Relaxed structures from a DFT study of Zr on Si's site next to a vacancy of O in SiO2 (P3221)

They can include metastable forms, forms that only their symmetry keeps from distorting, and reference structures, such as a clean host or a free molecule. Many lattices were held, and may come from another functional. Learned potentials proposed many of the starting structures, and made any amorphous part.

A supercell with the defect (95 O, 47 Si and 1 Zr atoms, charge -1, net moment 1 μB), relaxed in HSE06:
143
Lattice="-12.2981 4.2602 0 -2.4596 -12.7805 0 7.3788 4.2602 10.8321" pbc="T T T"
Si -6.047 -10.5 0.021
Si -8.544 -6.253 0.035
Si -6.098 -1.989 0
Si -1.181 -2.008 0.021
Zr -13.224 -6.071 0.154
O -7.061 -5.988 0.628
O -2.198 -5.982 0.646
O -7.09 2.469 0.616
O -4.601 -10.277 0.685
O -9.59 -1.758 0.672
O -4.646 -1.787 0.665
O -12.024 2.473 0.658
O -12.042 -2.566 1.126
O -7.116 -2.481 1.147
O -9.513 -6.686 1.227
O -4.629 -6.749 1.158
O -2.19 -2.503 1.185
O -9.555 1.75 1.159
O -4.621 1.785 1.159
O -2.201 -11.159 1.43
Si -11.093 -6.401 1.714
Si -1.194 -6.553 1.773
Si -6.09 -6.516 1.797
Si -3.652 -2.3 1.829
Si -8.561 -2.246 1.817
Si -11.004 2.001 1.813
Si -6.086 2.005 1.784
Si -3.672 -10.825 1.903
O -1.743 -7.953 2.371
O -11.5 -7.879 2.398
O -6.62 -7.904 2.416
O -6.584 0.619 2.436
O -4.154 -3.697 2.455
O -9.044 -3.628 2.467
O 0.783 -3.648 2.46
O -1.892 0.62 2.489
O -6.035 3.124 2.944
O -3.651 -9.667 3.049
O -1.054 -5.464 2.962
O -6.023 -5.43 2.992
O -3.632 -1.223 3.031
O -8.471 -1.114 2.967
O 1.362 -1.13 2.954
O -10.852 -5.447 3.075
Si -9.989 4.308 3.536
Si -7.545 -8.526 3.583
Si -2.641 -8.54 3.591
Si -5.089 -4.289 3.634
Si -0.139 -4.302 3.61
Si -7.512 0.011 3.606
Si -9.934 -4.285 3.65
Si -2.718 -0.062 3.674
O -3.505 -7.339 4.219
O 1.366 1.155 4.235
O -8.455 -7.399 4.271
O -1.092 -3.178 4.263
O -10.827 -3.121 4.327
O -6.013 -3.135 4.267
O -8.425 1.16 4.264
O -3.652 1.034 4.386
O -1.67 -9.122 4.742
O -6.563 -0.626 4.742
O -4.119 3.607 4.704
O -9.091 3.673 4.724
O -8.936 -4.853 4.794
O -4.166 -4.896 4.812
O 0.805 -4.899 4.774
O -1.699 -0.676 4.764
Si -8.503 -6.268 5.416
Si -3.61 -6.278 5.425
Si -6.07 -2.001 5.418
Si -1.154 -2.044 5.411
Si -8.533 2.327 5.375
Si -3.645 2.257 5.435
Si 1.307 2.272 5.384
Si 1.341 -6.254 5.464
O 0.301 -1.782 6.044
O -7.075 2.681 5.973
O -7.042 -6.089 6.062
O -2.168 -6.004 6.086
O -4.61 -1.784 6.064
O -2.18 2.498 6.057
O 2.746 2.52 6.064
O -9.549 -1.684 6.181
O -4.602 -6.876 6.549
O 0.29 1.775 6.54
O 0.294 -6.762 6.583
O -7.088 -2.459 6.575
O -2.146 -2.532 6.582
O 2.78 -2.447 6.554
O -4.655 1.869 6.628
O -7.078 6.053 6.57
Si -6.046 -6.609 7.215
Si -1.15 -6.5 7.237
Si -3.608 -2.307 7.222
Si 1.325 -2.232 7.209
Si -1.157 1.999 7.201
Si 3.767 2.04 7.213
Si -6.15 2.108 7.163
Si -8.5 -2.206 7.301
O -6.8 0.726 7.642
O -4.095 -3.712 7.823
O -1.675 0.612 7.832
O -1.68 -7.875 7.884
O 3.279 -7.862 7.913
O 0.815 -3.6 7.889
O 3.261 0.667 7.889
O -4.157 4.807 7.86
O 1.383 -1.089 8.347
O -5.937 -5.51 8.369
O -1.048 -5.375 8.386
O -3.53 -1.169 8.373
O -6.105 3.144 8.401
O -1.068 3.106 8.373
O 3.84 3.173 8.36
O 3.916 -5.382 8.491
Si 2.323 -8.495 9.043
Si -5.075 -4.289 8.99
Si -0.121 -4.234 9.046
Si -2.585 -0.024 9.004
Si 2.3 0.045 9.024
Si -7.524 0.165 8.978
Si -5.111 4.244 9.035
Si -0.157 4.262 9.028
O -6.053 -3.17 9.525
O 3.743 -3.002 9.592
O 1.341 1.18 9.646
O 1.386 -7.36 9.691
O -1.072 -3.125 9.709
O -3.517 1.115 9.66
O -6.019 5.401 9.685
O -1.123 5.368 9.676
O -6.414 -0.14 10.075
O -4.135 -4.904 10.16
O 0.826 -4.861 10.191
O -1.635 -0.62 10.153
O 3.198 -0.548 10.227
O -4.187 3.594 10.185
O 5.674 3.626 10.212
O 0.787 3.662 10.194
Si 3.725 -1.954 10.819
Si -3.642 2.222 10.824
Si -1.179 6.51 10.822
